Relaxed surfaces of NiPd2Te2 (Ibam)

Miller indices refer to the conventional cell with roughly a = 6.3 Å, b = 11.2 Å, c = 5.2 Å. A slab's termination, or an adsorbate's site, needn't be the most stable one. Unless it was free, the lattice is the bulk crystal's, which may come from another functional.

A (010) slab (6 Ni, 12 Pd and 12 Te atoms), relaxed in r2SCAN:
30
Lattice="5.1235 0 0 0 6.36 0 0 0 29.0464" pbc="T T F"
Te 0 1.464 7.075
Te 2.562 4.896 7.075
Pd 2.562 2.366 7.773
Pd 0 3.994 7.773
Ni 1.281 0 8.751
Ni 3.843 0 8.751
Pd 0 2.307 10.074
Pd 2.562 4.053 10.074
Te 2.562 1.383 10.443
Te 0 4.977 10.443
Te 0 1.77 12.871
Te 2.562 4.59 12.871
Pd 2.562 0.842 13.327
Pd 0 5.518 13.327
Ni 1.281 3.18 14.523
Ni 3.843 3.18 14.523
Pd 0 0.842 15.719
Pd 2.562 5.518 15.719
Te 2.562 1.77 16.175
Te 0 4.59 16.175
Te 0 1.383 18.604
Te 2.562 4.977 18.604
Pd 2.562 2.307 18.973
Pd 0 4.053 18.973
Ni 1.281 0 20.296
Ni 3.843 0 20.296
Pd 0 2.366 21.273
Pd 2.562 3.994 21.273
Te 2.562 1.464 21.971
Te 0 4.896 21.971
